Relaxed structures: Pm-3m HfRu(100) on Pm-3n Mo3Si(100)

5 cells of HfRu(100) on 2 of Mo3Si(100), with [02-1] along [011]; the film is strained by −4.0% and −4.0% in the plane and +2.9% along its normal. The learned potential PET-MAD placed the film on the substrate, for up to three pairs of terminations. DFT then relaxed up to 6 Å on each side of the interface, with the rest of the substrate held and the rest of the film rigid, and the same atoms of each slab alone.

The interface (20 Hf, 30 Mo, 20 Ru and 10 Si atoms), relaxed in r2SCAN+rVV10:
80
Lattice="4.8845 4.8845 0 -4.8845 4.8845 0 0 0 38.4" pbc="T T F"
Si 2.441 2.441 7.335
Si 2.441 7.326 7.335
Mo -3.616 4.878 7.451
Mo -1.266 4.885 7.454
Mo 1.268 4.878 7.451
Mo 3.619 4.885 7.454
Mo 0 2.441 8.271
Mo 0 7.326 8.271
Si 0.002 0.002 9.699
Mo -2.441 3.661 9.709
Mo 2.443 3.661 9.709
Si 0.002 4.886 9.699
Mo -2.441 6.11 9.71
Mo 2.443 6.11 9.71
Mo 0.001 2.442 10.839
Mo 0.001 7.326 10.839
Si -2.442 2.442 12.089
Si 2.442 2.442 12.089
Mo -3.663 4.884 12.089
Mo -1.221 4.884 12.089
Mo 1.221 4.884 12.089
Mo 3.663 4.884 12.089
Mo 0.002 2.447 13.309
Mo -0.001 7.322 13.309
Si 0 0 14.505
Mo 2.454 3.637 14.509
Mo -2.443 3.654 14.487
Si 0 4.885 14.511
Mo -2.453 6.132 14.508
Mo 2.443 6.115 14.485
Mo 0.014 2.445 15.815
Mo -0.013 7.324 15.816
Si -2.441 2.441 16.751
Mo -3.696 4.894 16.924
Mo -1.196 4.899 16.909
Mo 1.198 4.87 16.908
Mo 3.697 4.877 16.924
Si -2.441 7.326 16.94
Mo 0.04 2.491 18.316
Mo -0.039 7.277 18.32
Ru -2.456 3.629 18.868
Ru 2.452 6.14 18.872
Ru 2.501 3.706 19.116
Ru -2.499 6.062 19.122
Ru -0.002 4.877 19.599
Hf -0.001 0.001 20.065
Hf 0.88 2.786 21.168
Hf -0.884 6.98 21.168
Hf -2.04 3.963 21.342
Hf 2.036 5.796 21.345
Ru -0.968 1.943 22.919
Ru 2.935 3.882 22.857
Ru -0.004 4.88 22.856
Ru -2.945 5.876 22.852
Ru 0.96 7.815 22.92
Hf 0.971 2.921 24.507
Hf -1.966 3.907 24.541
Hf 4.88 4.879 24.494
Hf 1.955 5.85 24.542
Hf -0.981 6.835 24.507
Ru -0.983 1.948 26.196
Ru 2.925 3.901 26.196
Ru -0.006 4.878 26.196
Ru -2.936 5.855 26.196
Ru 0.971 7.809 26.196
Hf 0.973 2.924 27.851
Hf -1.957 3.901 27.851
Hf 1.95 5.855 27.851
Hf -0.98 6.832 27.851
Hf -0.004 9.763 27.851
Ru -0.981 1.946 29.565
Ru 2.926 3.9 29.565
Ru -0.004 4.877 29.565
Ru -2.935 5.854 29.565
Ru 0.973 7.808 29.565
Hf 0 0.001 31.199
Hf 0.977 2.932 31.199
Hf -1.954 3.909 31.199
Hf 1.954 5.862 31.199
Hf -0.977 6.839 31.199

The strained slab of Pm-3m HfRu(100) alone (20 Hf and 20 Ru atoms), relaxed in r2SCAN+rVV10:
40
Lattice="4.8845 4.8845 0 -4.8845 4.8845 0 0 0 25.6" pbc="T T F"
Ru -0.87 1.982 7.104
Ru 3.037 3.936 7.104
Ru 0.107 4.913 7.104
Ru -2.824 5.89 7.104
Ru 1.083 7.844 7.104
Hf 1.084 2.96 8.498
Hf -1.847 3.937 8.498
Hf -4.778 4.914 8.498
Hf 2.061 5.891 8.498
Hf -0.87 6.867 8.498
Ru -0.871 1.983 10.236
Ru 3.037 3.937 10.236
Ru 0.106 4.914 10.236
Ru -2.824 5.891 10.236
Ru 1.083 7.845 10.236
Hf 1.083 2.962 11.824
Hf -1.847 3.938 11.824
Hf -4.778 4.915 11.824
Hf 2.06 5.892 11.824
Hf -0.87 6.869 11.824
Ru -0.871 1.984 13.502
Ru 3.037 3.938 13.502
Ru 0.106 4.915 13.502
Ru -2.825 5.892 13.502
Ru 1.083 7.846 13.502
Hf 1.085 2.961 15.157
Hf -1.846 3.938 15.157
Hf -4.776 4.915 15.157
Hf 2.062 5.892 15.157
Hf -0.869 6.869 15.157
Ru -0.869 1.983 16.871
Ru 3.038 3.937 16.871
Ru 0.107 4.914 16.871
Ru -2.823 5.891 16.871
Ru 1.084 7.845 16.871
Hf 1.088 2.969 18.505
Hf -1.842 3.946 18.505
Hf -4.773 4.922 18.505
Hf 2.065 5.899 18.505
Hf -0.865 6.876 18.505

The interface (20 Hf, 30 Mo, 20 Ru and 10 Si atoms), relaxed in r2SCAN+rVV10:
80
Lattice="4.8845 4.8845 0 -4.8845 4.8845 0 0 0 38.4" pbc="T T F"
Mo -0.001 2.435 7.046
Mo -0.001 7.32 7.046
Si 0.001 0 8.059
Si 0.001 4.885 8.059
Mo -2.44 3.66 8.222
Mo 2.444 3.66 8.222
Mo -2.439 6.107 8.226
Mo 2.445 6.107 8.226
Mo 0.002 2.442 9.363
Mo 0.002 7.326 9.363
Si -2.441 2.445 10.599
Si 2.444 2.445 10.599
Mo -3.669 4.885 10.596
Mo -1.217 4.884 10.595
Mo 1.216 4.885 10.596
Mo 3.668 4.884 10.595
Mo 0.002 2.44 11.832
Mo 0.002 7.325 11.832
Si 0 0 13.029
Mo -2.442 3.663 13.029
Mo 2.442 3.663 13.029
Si 0 4.884 13.029
Mo -2.442 6.106 13.029
Mo 2.442 6.106 13.029
Mo 0.012 2.445 14.309
Mo -0.011 7.325 14.308
Si -2.442 2.444 15.398
Mo -3.682 4.879 15.427
Mo -1.21 4.877 15.433
Mo 1.211 4.894 15.433
Mo 3.683 4.892 15.426
Si 2.443 2.443 15.457
Mo 0.011 2.406 16.847
Mo -0.008 7.366 16.845
Mo -2.495 3.645 17.705
Mo 2.496 6.123 17.7
Mo 2.457 3.687 17.788
Si 0.001 4.889 17.803
Mo -2.456 6.085 17.789
Si -4.882 4.883 17.907
Ru -0.497 3.423 19.681
Ru 0.521 6.368 19.678
Ru -3.449 4.499 19.906
Ru 3.47 5.294 19.904
Ru -2.43 7.335 19.994
Hf -2.432 2.454 21.294
Hf 1.448 4.426 21.342
Hf -1.424 5.365 21.346
Hf 0.49 1.508 21.44
Hf -0.468 8.284 21.438
Ru 2.454 2.454 23.119
Ru -0.482 3.432 23.084
Ru -3.402 4.405 23.095
Ru 3.424 5.389 23.095
Ru 0.505 6.361 23.084
Hf 0.5 1.479 24.728
Hf -2.431 2.455 24.706
Hf 1.478 4.41 24.712
Hf -1.455 5.385 24.713
Hf -0.477 8.316 24.728
Ru 2.454 2.455 26.392
Ru -0.477 3.432 26.392
Ru -3.407 4.409 26.392
Ru 3.431 5.386 26.392
Ru 0.5 6.362 26.392
Hf 0.502 1.478 28.047
Hf -2.428 2.455 28.047
Hf 1.479 4.408 28.047
Hf -1.451 5.385 28.047
Hf -0.475 8.316 28.047
Ru -0.475 3.43 29.761
Ru -3.406 4.407 29.761
Ru 3.432 5.384 29.761
Ru 0.502 6.361 29.761
Ru -2.429 7.338 29.761
Hf 0.506 1.485 31.395
Hf -2.425 2.462 31.395
Hf 1.483 4.416 31.395
Hf -1.448 5.393 31.395
Hf -0.471 8.323 31.395

The interface (20 Hf, 30 Mo, 20 Ru and 10 Si atoms), relaxed in r2SCAN+rVV10:
80
Lattice="4.8845 4.8845 0 -4.8845 4.8845 0 0 0 38.4" pbc="T T F"
Mo -0.001 2.435 6.918
Mo -0.001 7.32 6.918
Si 0.001 0 7.93
Si 0.001 4.885 7.93
Mo -2.44 3.66 8.094
Mo 2.444 3.66 8.094
Mo -2.439 6.107 8.097
Mo 2.445 6.107 8.097
Mo 0.002 2.442 9.235
Mo 0.002 7.326 9.235
Si -2.441 2.445 10.471
Si 2.444 2.445 10.471
Mo -3.669 4.885 10.468
Mo -1.217 4.884 10.467
Mo 1.216 4.885 10.468
Mo 3.668 4.884 10.467
Mo 0.002 2.44 11.704
Mo 0.002 7.325 11.704
Si 0 0 12.901
Mo -2.442 3.663 12.901
Mo 2.442 3.663 12.901
Si 0 4.884 12.901
Mo -2.442 6.106 12.901
Mo 2.442 6.106 12.901
Mo 0.003 2.436 14.193
Mo -0.004 7.323 14.183
Si -2.434 2.458 15.262
Mo -3.674 4.88 15.305
Mo -1.204 4.882 15.302
Mo 1.211 4.893 15.281
Mo 3.688 4.878 15.298
Si -2.445 7.322 15.32
Mo -0.015 7.346 16.726
Mo 0.049 2.433 16.761
Mo 2.463 6.098 17.519
Mo -2.481 3.626 17.602
Si 0.013 4.894 17.636
Si 0.001 0.002 17.705
Mo 2.452 3.68 17.657
Mo -2.403 6.052 17.685
Hf 0.472 6.493 19.83
Hf -0.598 3.608 19.962
Hf -3.492 4.552 20.188
Hf 3.351 5.5 20.16
Hf 2.369 2.571 20.29
Ru 0.41 1.618 21.833
Ru -2.508 2.589 21.791
Ru 1.375 4.565 21.776
Ru -1.517 5.505 21.783
Ru -0.555 8.441 21.825
Hf -0.558 3.566 23.439
Hf 0.423 6.493 23.427
Hf 2.373 2.589 23.486
Hf -3.483 4.534 23.478
Hf 3.345 5.519 23.469
Ru 0.418 1.609 25.12
Ru -2.51 2.584 25.119
Ru 1.393 4.539 25.118
Ru -1.528 5.517 25.118
Ru -0.555 8.444 25.119
Hf 2.375 2.585 26.799
Hf -0.556 3.562 26.799
Hf -3.486 4.539 26.799
Hf 3.352 5.516 26.799
Hf 0.421 6.493 26.799
Ru 0.421 1.606 28.38
Ru -2.509 2.583 28.38
Ru 1.398 4.536 28.38
Ru -1.532 5.513 28.38
Ru -0.556 8.444 28.38
Hf 2.376 2.581 30.118
Hf -0.555 3.557 30.118
Hf -3.486 4.534 30.118
Hf 3.353 5.511 30.118
Hf 0.422 6.488 30.118
Ru 0.421 1.602 31.528
Ru -2.509 2.579 31.528
Ru 1.398 4.533 31.528
Ru -1.532 5.51 31.528
Ru -0.555 8.441 31.528

The strained slab of Pm-3m HfRu(100) alone (20 Hf and 20 Ru atoms), relaxed in r2SCAN+rVV10:
40
Lattice="4.8845 4.8845 0 -4.8845 4.8845 0 0 0 25.6" pbc="T T F"
Hf 2.406 2.572 7.153
Hf -0.525 3.55 7.156
Hf -3.457 4.527 7.155
Hf 3.381 5.505 7.155
Hf 0.451 6.48 7.152
Ru 0.443 1.586 8.734
Ru -2.487 2.563 8.733
Ru 1.42 4.517 8.732
Ru -1.51 5.494 8.732
Ru -0.533 8.424 8.732
Hf 2.399 2.565 10.456
Hf -0.532 3.543 10.456
Hf -3.464 4.519 10.456
Hf 3.374 5.496 10.456
Hf 0.444 6.473 10.455
Ru 0.444 1.588 12.078
Ru -2.487 2.565 12.079
Ru 1.42 4.519 12.079
Ru -1.51 5.495 12.079
Ru -0.533 8.426 12.079
Hf 2.399 2.566 13.771
Hf -0.532 3.543 13.771
Hf -3.463 4.52 13.771
Hf 3.375 5.497 13.771
Hf 0.445 6.473 13.771
Ru 0.445 1.586 15.352
Ru -2.486 2.563 15.352
Ru 1.422 4.517 15.352
Ru -1.509 5.494 15.352
Ru -0.532 8.425 15.352
Hf 2.4 2.561 17.09
Hf -0.531 3.538 17.09
Hf -3.462 4.515 17.09
Hf 3.376 5.492 17.09
Hf 0.446 6.469 17.09
Ru 0.445 1.583 18.5
Ru -2.486 2.56 18.5
Ru 1.422 4.514 18.5
Ru -1.509 5.491 18.5
Ru -0.532 8.421 18.5
